Relaxed structures: Cu3AsS4

In Cu3AsS4, one As atom in 4 was replaced by Mo or Ir. All runs used one cell of 32 atoms, in which the atoms and the lattice relaxed.

Mo substituting for As in Cu3AsS4 (I-42m), 1 in 4, relaxed in r2SCAN (VASP):
{"group": "I-4m2", "cell": {"a": 7.453, "c": 20.945}, "sites": [["As", "2b", 0, 0, 0.5], ["As", "2c", 0, 0.5, 0.25], ["As", "2d", 0, 0.5, 0.75], ["Cu", "4e", 0, 0, 0.2496], ["Cu", "4f", 0, 0.5, 0.0002], ["Cu", "16j", 0.249, 0.2494, 0.3748], ["Mo", "2a", 0, 0, 0], ["S", "8i", 0, 0.2462, 0.0623], ["S", "8i", 0, 0.2477, 0.5629], ["S", "8i", 0, 0.2495, 0.8135], ["S", "8i", 0, 0.2523, 0.3129]]}

Mo substituting for As in Cu3AsS4 (I-42m), 1 in 4, relaxed in PBEsol (VASP):
{"group": "I-4m2", "cell": {"a": 7.413, "c": 20.786}, "sites": [["As", "2b", 0, 0, 0.5], ["As", "2c", 0, 0.5, 0.25], ["As", "2d", 0, 0.5, 0.75], ["Cu", "4e", 0, 0, 0.2504], ["Cu", "4f", 0, 0.5, 0.0002], ["Cu", "16j", 0.2492, 0.2498, 0.6251], ["Mo", "2a", 0, 0, 0], ["S", "8i", 0, 0.2452, 0.8138], ["S", "8i", 0, 0.247, 0.0624], ["S", "8i", 0, 0.2492, 0.3142], ["S", "8i", 0, 0.2518, 0.5635]]}

Ir substituting for As in Cu3AsS4 (I-42m), 1 in 4, relaxed in r2SCAN (VASP):
{"group": "I-4m2", "cell": {"a": 7.428, "c": 20.885}, "sites": [["As", "2b", 0, 0, 0.5], ["As", "2c", 0, 0.5, 0.25], ["As", "2d", 0, 0.5, 0.75], ["Cu", "4e", 0, 0, 0.2475], ["Cu", "4f", 0, 0.5, 0.0037], ["Cu", "16j", 0.2461, 0.2519, 0.3754], ["Ir", "2a", 0, 0, 0], ["S", "8i", 0, 0.2446, 0.063], ["S", "8i", 0, 0.2483, 0.5621], ["S", "8i", 0, 0.2508, 0.3121], ["S", "8i", 0, 0.2541, 0.8141]]}

Ir substituting for As in Cu3AsS4 (I-42m), 1 in 4, relaxed in PBEsol (VASP):
{"group": "I-4m2", "cell": {"a": 7.385, "c": 20.773}, "sites": [["As", "2b", 0, 0, 0.5], ["As", "2c", 0, 0.5, 0.25], ["As", "2d", 0, 0.5, 0.75], ["Cu", "4e", 0, 0, 0.2484], ["Cu", "4f", 0, 0.5, 0.0035], ["Cu", "16j", 0.2471, 0.251, 0.3756], ["Ir", "2a", 0, 0, 0], ["S", "8i", 0, 0.2453, 0.0629], ["S", "8i", 0, 0.2469, 0.3136], ["S", "8i", 0, 0.2489, 0.8146], ["S", "8i", 0, 0.2539, 0.5627]]}
